Relaxed structures: Pnma InSbS3(001) on P4mm BaTiO3(210)

3 cells of InSbS3(001) on 3 of BaTiO3(210), with [1-10] along [1-21]; the film is strained by +4.7% and −3.8% in the plane and +0.3% along its normal. The learned potential PET-MAD placed the film on the substrate, for up to three pairs of terminations. DFT then relaxed up to 6 Å on each side of the interface, with the rest of the substrate held and the rest of the film rigid, and the same atoms of each slab alone.

The interface (33 Ba, 18 In, 99 O, 54 S, 18 Sb and 33 Ti atoms), relaxed in r2SCAN+rVV10:
255
Lattice="4.0379 8.891 0 -8.0758 8.891 0 0 0 53.76" pbc="T T F"
O -0.16 2.6 7.067
O -4.198 11.491 7.067
O -0.16 11.491 7.067
Ti -1.98 2.871 7.499
O -6.081 7.292 7.51
O -2.043 7.292 7.51
O 1.995 7.291 7.51
Ti -6.018 11.762 7.499
Ti -1.981 11.762 7.499
Ba -4.046 8.812 8.147
Ba -0.008 8.812 8.147
Ba -4.046 17.703 8.147
O -2.063 4.438 8.245
O 1.975 4.438 8.245
O -2.063 13.329 8.245
O -6.124 10.672 8.9
O -2.086 10.672 8.9
O 1.952 10.672 8.9
Ti -1.955 6.333 8.955
Ti 2.083 6.333 8.955
Ti -1.955 15.224 8.955
O -4.13 6.262 9.18
O -0.093 6.262 9.18
O -4.13 15.153 9.18
Ba 0.005 3.646 10.087
O -6.126 8.058 10.058
O -2.088 8.058 10.058
O 1.95 8.058 10.058
Ba -4.033 12.537 10.087
Ba 0.005 12.537 10.087
O -0.107 0.906 10.851
O -4.145 9.797 10.851
O -0.107 9.797 10.851
O -2.07 5.273 11.001
O 1.968 5.273 11.001
Ti -5.981 9.711 10.988
Ti -1.943 9.711 10.988
Ti 2.094 9.711 10.988
O -2.07 14.164 11.001
O -2.077 2.625 11.774
Ba -4.027 7.054 11.769
Ba 0.011 7.054 11.769
O -6.115 11.516 11.774
O -2.077 11.516 11.774
Ba -4.027 15.945 11.769
Ti -1.951 4.446 12.701
O -0.085 4.445 12.701
O -6.101 8.891 12.701
O -2.063 8.891 12.701
O 1.974 8.891 12.701
Ti -5.989 13.336 12.701
O -4.123 13.336 12.701
Ti -1.951 13.336 12.701
O -0.085 13.336 12.701
Ba 0.013 1.778 13.591
O -2.063 6.224 13.591
O 1.974 6.224 13.591
Ba -4.025 10.669 13.591
Ba 0.013 10.669 13.591
O -2.064 15.115 13.591
O -2.063 3.556 14.48
Ti -5.989 8.002 14.48
O -4.123 8.002 14.48
Ti -1.951 8.002 14.48
O -0.085 8.002 14.48
Ti 2.087 8.002 14.48
O -6.101 12.447 14.48
O -2.064 12.447 14.48
O -4.123 16.893 14.48
Ba -4.025 5.335 15.369
Ba 0.013 5.335 15.369
O -6.101 9.78 15.369
O -2.063 9.78 15.369
O 1.974 9.78 15.369
Ba -4.025 14.226 15.369
Ti -1.951 2.667 16.258
O -0.085 2.667 16.258
O -6.101 7.113 16.258
O -2.063 7.113 16.258
O 1.974 7.113 16.258
Ti -5.989 11.558 16.258
O -4.123 11.558 16.258
Ti -1.951 11.558 16.258
O -0.085 11.558 16.258
O -2.063 4.446 17.147
O 1.974 4.445 17.147
Ba -8.063 8.891 17.147
Ba -4.025 8.891 17.147
Ba 0.013 8.891 17.147
O -2.064 13.336 17.147
O -4.123 6.224 18.036
Ti -1.951 6.224 18.036
O -0.085 6.224 18.036
Ti 2.087 6.224 18.036
O -6.101 10.669 18.036
O -2.063 10.669 18.036
O 1.974 10.669 18.036
O -4.123 15.115 18.036
Ti -1.951 15.115 18.036
Ba 0.013 3.556 18.925
O -6.101 8.002 18.925
O -2.063 8.002 18.925
O 1.974 8.002 18.925
Ba -4.025 12.447 18.925
Ba 0.013 12.447 18.925
O -0.085 0.889 19.814
O -2.064 5.335 19.814
O 1.974 5.335 19.814
Ti -5.989 9.78 19.814
O -4.123 9.78 19.814
Ti -1.951 9.78 19.814
O -0.085 9.78 19.814
Ti 2.087 9.78 19.814
O -2.064 14.225 19.814
O -2.069 2.682 20.724
Ba -4.021 7.143 20.725
Ba 0.001 7.135 20.719
O -6.102 11.588 20.69
O -2.069 11.578 20.707
Ba -4.021 16.021 20.716
O -0.111 4.44 21.64
Ti -1.936 4.502 21.557
O -6.097 8.934 21.557
O -2.06 8.927 21.566
O 1.955 8.922 21.567
Ti -5.953 13.34 21.553
O -4.13 13.346 21.62
O -0.095 13.341 21.614
Ti -1.924 13.379 21.561
Ba 0.019 1.733 22.41
O -2.084 6.191 22.484
O 1.938 6.192 22.497
Ba -4.007 10.617 22.454
Ba -0.019 10.62 22.457
O -2.07 15.085 22.467
O -6.067 12.423 23.323
O -4.142 16.866 23.326
O -2.133 3.589 23.436
Ti -6.004 7.931 23.422
Ti 2.028 7.866 23.375
O -4.103 7.971 23.386
O -0.071 7.978 23.383
O -2.03 12.438 23.399
Ti -1.973 7.929 23.468
O -6.13 9.686 24.367
O -2.056 9.665 24.421
O 1.917 9.755 24.381
Ba -4.062 5.339 24.48
Ba 0.033 5.307 24.55
Ba -4.021 14.207 24.555
Ti -1.962 2.634 24.944
O -0.113 2.545 25.018
O -6.113 7.128 25.049
Ti -5.978 11.635 24.975
Ti -2.002 11.631 25.046
O -2.032 7.116 25.108
O 1.96 7.206 25.088
O -4.082 11.354 25.131
O -0.073 11.317 25.29
Ba 4 8.806 25.798
Ba -0.039 8.744 26.016
Ba -4.067 8.785 25.983
O -6.149 13.033 25.974
O -2.071 13.014 26.111
O -2.164 3.986 26.351
S -3.94 5.867 27.817
Sb 0.775 12.291 27.878
S -0.781 2.044 28.01
S -6.373 8.271 28.247
S 0.169 6.236 28.866
Sb -2.171 14.701 28.906
S -2.702 8.989 29.078
S -5.375 11.847 29.101
Sb 3.11 8.836 29.284
In 0.296 3.765 29.606
In -2.27 6.529 29.738
In -5.165 9.476 30.054
S -2.293 4.026 30.22
S -1.883 12.255 30.492
S 0.907 9.379 30.576
S -4.576 15.187 30.608
S -5.203 6.713 31.006
S 0.333 0.774 31.185
In 0.812 6.732 31.37
In -1.874 9.708 31.404
In -4.61 12.609 31.416
S 1.006 4.263 32.052
S -1.59 7.251 32.102
S -4.253 10.177 32.274
Sb -1.014 13.224 32.575
Sb -3.513 16.177 32.596
Sb 1.751 10.121 32.851
S 2.02 7.672 33.453
S -0.672 10.636 33.453
S -3.364 13.6 33.453
S -1.344 4.705 34.692
S -4.036 7.669 34.692
S -6.728 10.633 34.692
Sb 1.101 4.219 35.483
Sb -1.591 7.182 35.483
Sb -4.283 10.146 35.483
S 1.862 10.194 35.866
S -0.83 13.157 35.866
S -3.522 16.121 35.866
In 0.2 0.744 36.761
In -2.492 3.708 36.761
In -5.184 6.672 36.761
S 0.935 6.751 37.182
S -1.757 9.714 37.182
S -4.449 12.678 37.182
S 0.171 3.376 37.648
S -2.521 6.339 37.648
S -5.213 9.303 37.648
In 0.912 9.378 38.071
In -1.78 12.342 38.071
In -4.472 15.305 38.071
S 3.285 8.822 38.966
S 0.593 11.786 38.966
S -2.098 14.749 38.966
Sb 0.003 5.907 39.339
Sb -2.689 8.87 39.339
Sb -5.381 11.834 39.339
S 2.45 5.419 40.136
S -0.242 8.383 40.136
S -2.934 11.346 40.136
S -0.918 2.458 41.383
S -3.61 5.421 41.383
S -6.302 8.385 41.383
Sb 3.327 8.859 42.158
Sb 0.635 11.823 42.158
Sb -2.057 14.786 42.158
S 0.004 5.905 42.577
S -2.688 8.869 42.577
S -5.38 11.833 42.577
In 0.312 3.485 43.373
In -2.38 6.449 43.373
In -5.072 9.412 43.373
S 0.841 9.275 43.794
S -1.851 12.239 43.794
S -4.543 15.202 43.794
S 0.26 0.838 44.273
S -2.432 3.801 44.273
S -5.124 6.765 44.273
In 0.775 6.625 44.912
In -1.917 9.589 44.912
In -4.608 12.552 44.912
S 1.079 4.198 45.685
S -1.613 7.162 45.685
S -4.305 10.126 45.685
Sb 1.875 10.179 45.816
Sb -0.817 13.142 45.816
Sb -3.509 16.106 45.816
S 2.121 7.753 46.744
S -0.571 10.717 46.744
S -3.263 13.681 46.744

The strained slab of Pnma InSbS3(001) alone (18 In, 54 S and 18 Sb atoms), relaxed in r2SCAN+rVV10:
90
Lattice="4.0379 8.891 0 -8.0758 8.891 0 0 0 32" pbc="T T F"
S -1.002 2.391 6.64
S -3.697 5.356 6.641
S -6.388 8.317 6.639
Sb 3.295 8.86 7.579
Sb 0.602 11.823 7.582
Sb -2.089 14.786 7.578
S 0.035 5.942 7.729
S -2.66 8.904 7.73
S -5.35 11.867 7.731
In 0.331 3.51 8.501
In -2.359 6.473 8.501
In -5.055 9.435 8.504
S 0.85 9.308 9.143
S -1.84 12.268 9.143
S -4.535 15.232 9.143
S 0.286 0.869 9.593
S -2.405 3.837 9.592
S -5.103 6.799 9.594
In 0.811 6.652 10.035
In -1.881 9.615 10.034
In -4.574 12.578 10.036
S 1.116 4.23 10.838
S -1.575 7.194 10.837
S -4.266 10.157 10.839
Sb 1.814 10.166 11.268
Sb -0.878 13.131 11.267
Sb -3.567 16.097 11.262
S 2.029 7.682 12.039
S -0.663 10.646 12.039
S -3.355 13.61 12.039
S -1.335 4.715 13.278
S -4.027 7.679 13.278
S -6.719 10.643 13.278
Sb 1.11 4.229 14.069
Sb -1.582 7.192 14.069
Sb -4.274 10.156 14.069
S 1.871 10.204 14.452
S -0.821 13.167 14.452
S -3.513 16.131 14.452
In 0.209 0.754 15.347
In -2.483 3.718 15.347
In -5.175 6.682 15.347
S 0.944 6.761 15.768
S -1.748 9.724 15.768
S -4.44 12.688 15.768
S 0.18 3.386 16.234
S -2.512 6.349 16.234
S -5.204 9.313 16.234
In 0.922 9.388 16.657
In -1.77 12.351 16.657
In -4.462 15.315 16.657
S 3.295 8.832 17.552
S 0.603 11.795 17.552
S -2.089 14.759 17.552
Sb 0.012 5.917 17.925
Sb -2.68 8.88 17.925
Sb -5.372 11.844 17.925
S 2.459 5.429 18.722
S -0.233 8.393 18.722
S -2.925 11.356 18.722
S -0.909 2.467 19.969
S -3.6 5.431 19.969
S -6.292 8.395 19.969
Sb 3.336 8.869 20.744
Sb 0.644 11.833 20.744
Sb -2.048 14.796 20.744
S 0.013 5.915 21.163
S -2.679 8.879 21.163
S -5.371 11.843 21.163
In 0.321 3.495 21.959
In -2.371 6.458 21.959
In -5.062 9.422 21.959
S 0.85 9.285 22.38
S -1.841 12.248 22.38
S -4.533 15.212 22.38
S 0.27 0.847 22.859
S -2.422 3.811 22.859
S -5.114 6.775 22.859
In 0.785 6.635 23.498
In -1.907 9.599 23.498
In -4.599 12.562 23.498
S 1.088 4.208 24.271
S -1.603 7.172 24.271
S -4.295 10.135 24.271
Sb 1.884 10.188 24.402
Sb -0.808 13.152 24.402
Sb -3.5 16.116 24.402
S 2.13 7.763 25.33
S -0.562 10.727 25.33
S -3.254 13.69 25.33

The interface (33 Ba, 18 In, 99 O, 54 S, 18 Sb and 33 Ti atoms), relaxed in r2SCAN+rVV10:
255
Lattice="4.0379 8.891 0 -8.0758 8.891 0 0 0 53.76" pbc="T T F"
O -6.112 10.038 7.225
O -2.075 10.038 7.225
O 1.963 10.038 7.225
Ba -4.065 5.435 7.357
Ba -0.027 5.435 7.357
Ba -4.065 14.326 7.357
O -0.069 2.899 8.013
O -4.107 11.79 8.013
O -0.069 11.79 8.013
O -6.101 7.042 8.079
O -2.063 7.042 8.079
O 1.975 7.042 8.079
Ti -1.983 2.573 8.202
Ti -6.021 11.464 8.202
Ti -1.983 11.464 8.202
Ba -8.064 8.911 8.657
Ba -4.026 8.911 8.657
Ba 0.012 8.911 8.657
O -2.083 4.552 8.812
O 1.955 4.552 8.812
O -2.083 13.443 8.812
O -4.114 6.265 9.82
Ti -1.991 6.312 9.788
O -0.076 6.265 9.82
Ti 2.047 6.312 9.788
O -4.114 15.156 9.82
Ti -1.991 15.203 9.788
O -6.102 10.701 9.864
O -2.064 10.701 9.864
O 1.974 10.701 9.864
O -6.122 8.04 10.706
O -2.084 8.04 10.706
O 1.954 8.04 10.706
Ba 0.009 3.605 10.759
Ba -4.029 12.496 10.759
Ba 0.009 12.496 10.759
O -0.099 0.886 11.586
O -2.067 5.321 11.626
O 1.971 5.321 11.626
Ti -5.961 9.75 11.625
O -4.137 9.777 11.586
Ti -1.923 9.75 11.625
O -0.099 9.777 11.586
Ti 2.115 9.75 11.625
O -2.067 14.212 11.626
O -2.064 2.667 12.495
Ba -4.025 7.113 12.495
Ba 0.013 7.113 12.495
O -6.101 11.558 12.495
O -2.064 11.558 12.495
Ba -4.025 16.004 12.495
Ti -1.951 4.446 13.385
O -0.085 4.445 13.385
O -6.101 8.891 13.385
O -2.063 8.891 13.385
O 1.974 8.891 13.385
Ti -5.989 13.336 13.385
O -4.123 13.336 13.385
Ti -1.951 13.336 13.385
O -0.085 13.336 13.385
Ba 0.013 1.778 14.274
O -2.063 6.224 14.274
O 1.974 6.224 14.274
Ba -4.025 10.669 14.274
Ba 0.013 10.669 14.274
O -2.064 15.115 14.274
O -2.063 3.556 15.163
Ti -5.989 8.002 15.163
O -4.123 8.002 15.163
Ti -1.951 8.002 15.163
O -0.085 8.002 15.163
Ti 2.087 8.002 15.163
O -6.101 12.447 15.163
O -2.064 12.447 15.163
O -4.123 16.893 15.163
Ba -4.025 5.335 16.052
Ba 0.013 5.335 16.052
O -6.101 9.78 16.052
O -2.063 9.78 16.052
O 1.974 9.78 16.052
Ba -4.025 14.226 16.052
Ti -1.951 2.667 16.941
O -0.085 2.667 16.941
O -6.101 7.113 16.941
O -2.063 7.113 16.941
O 1.974 7.113 16.941
Ti -5.989 11.558 16.941
O -4.123 11.558 16.941
Ti -1.951 11.558 16.941
O -0.085 11.558 16.941
O -2.063 4.446 17.83
O 1.974 4.445 17.83
Ba -8.063 8.891 17.83
Ba -4.025 8.891 17.83
Ba 0.013 8.891 17.83
O -2.064 13.336 17.83
O -4.123 6.224 18.719
Ti -1.951 6.224 18.719
O -0.085 6.224 18.719
Ti 2.087 6.224 18.719
O -6.101 10.669 18.719
O -2.063 10.669 18.719
O 1.974 10.669 18.719
O -4.123 15.115 18.719
Ti -1.951 15.115 18.719
Ba 0.013 3.556 19.608
O -6.101 8.002 19.608
O -2.063 8.002 19.608
O 1.974 8.002 19.608
Ba -4.025 12.447 19.608
Ba 0.013 12.447 19.608
O -0.085 0.889 20.497
O -2.064 5.335 20.497
O 1.974 5.335 20.497
Ti -5.989 9.78 20.497
O -4.123 9.78 20.497
Ti -1.951 9.78 20.497
O -0.085 9.78 20.497
Ti 2.087 9.78 20.497
O -2.064 14.225 20.497
O -2.057 2.636 21.395
Ba -4.03 7.143 21.437
Ba -0.061 7.143 21.402
O -2.079 11.577 21.418
Ba -3.954 16.042 21.395
O -6.133 11.607 21.469
Ti 2.025 4.516 22.12
O -2.065 8.929 22.192
O -6.118 8.977 22.2
O -0.044 4.417 22.303
Ti -1.906 4.498 22.31
O 1.97 8.9 22.296
O -0.089 13.31 22.336
Ti -1.909 13.383 22.277
O -4.236 13.283 22.387
O -2.071 6.17 23.119
Ba -4.038 10.54 23.125
Ba -0.029 10.602 23.061
O -2.096 15.047 23.123
Ba 0.069 1.737 23.247
O 1.942 6.153 23.217
Ti 2.061 7.881 23.948
O -4.17 7.93 24.035
O -0.031 7.96 23.996
O -4.137 16.826 23.96
O -2.014 3.528 24.08
Ti -1.887 7.884 24.221
O -2.091 12.463 24.181
Ti -6.023 7.895 24.288
O -1.986 9.757 24.87
Ba -4.103 14.185 24.982
O -6.14 9.704 25.084
O -6.371 12.408 25.087
Ba -4.048 5.501 25.184
O 2.206 9.708 25.175
Ti -2.333 2.575 25.622
Ti -1.994 11.339 25.63
O -6.168 6.887 25.705
O -2.03 6.979 25.686
Ba -0.011 5.432 25.772
O 2.024 7.17 25.76
O -0.125 11.719 25.831
O -3.941 11.445 25.877
Ti -5.698 11.129 26.094
O -1.353 3.308 26.805
Sb 2.73 8.548 26.965
S 0.429 9.06 27.74
S -4.738 14.882 27.997
S -2.011 11.94 28.054
S -5.931 11.303 28.553
S -3.068 8.224 28.916
Sb 0.438 11.49 28.943
S -0.21 5.619 29.044
Sb -2.456 14.747 28.96
In -3.647 10.618 29.37
In -0.63 7.993 29.875
In 2.126 5.345 30.111
S -1.192 2.132 30.337
S -3.881 4.966 30.419
S -6.557 8.02 30.361
S -3.444 13.563 30.841
S -0.563 10.407 30.886
S 2.157 7.7 31.046
In -6.731 10.655 31.148
In -1.246 4.719 31.225
In -3.907 7.724 31.297
S -4.257 10.259 31.773
S 1.167 4.119 32.059
S -1.521 7.137 32.104
Sb -3.766 16.112 32.413
Sb 1.856 10.101 32.458
Sb -0.748 13.179 32.684
S 0.331 0.758 33.298
S -2.361 3.721 33.298
S -5.053 6.685 33.298
S 1.003 6.688 34.537
S -1.689 9.652 34.537
S -4.381 12.616 34.537
Sb 1.25 4.211 35.328
Sb -1.442 7.175 35.328
Sb -4.134 10.139 35.328
S 1.834 10.091 35.711
S -0.857 13.055 35.711
S -3.549 16.018 35.711
In 2.151 7.686 36.606
In -0.541 10.649 36.606
In -3.233 13.613 36.606
S -1.276 4.643 37.026
S -3.968 7.607 37.026
S -6.66 10.57 37.026
S 2.18 5.054 37.492
S -0.512 8.018 37.492
S -3.204 10.982 37.492
In -1.254 2.016 37.916
In -3.946 4.98 37.916
In -6.638 7.943 37.916
S 3.103 8.499 38.811
S 0.411 11.463 38.811
S -2.281 14.426 38.811
Sb -0.344 5.487 39.184
Sb -3.036 8.45 39.184
Sb -5.728 11.414 39.184
S -0.099 3.011 39.981
S -2.791 5.975 39.981
S -5.483 8.938 39.981
S 0.577 8.936 41.228
S -2.115 11.9 41.228
S -4.807 14.863 41.228
Sb 3.062 8.462 42.002
Sb 0.37 11.426 42.002
Sb -2.322 14.389 42.002
S -0.345 5.488 42.422
S -3.037 8.452 42.422
S -5.729 11.416 42.422
In 2.038 4.945 43.217
In -0.653 7.909 43.217
In -3.345 10.872 43.217
S -1.183 2.119 43.639
S -3.874 5.083 43.639
S -6.566 8.046 43.639
S 2.091 7.592 44.117
S -0.602 10.556 44.117
S -3.293 13.52 44.117
In -1.117 4.769 44.757
In -3.809 7.732 44.757
In -6.5 10.696 44.757
S 1.271 4.232 45.529
S -1.421 7.196 45.529
S -4.113 10.159 45.529
Sb 1.822 10.106 45.661
Sb -0.87 13.07 45.661
Sb -3.562 16.034 45.661
S 0.23 0.677 46.589
S -2.462 3.641 46.589
S -5.154 6.604 46.589
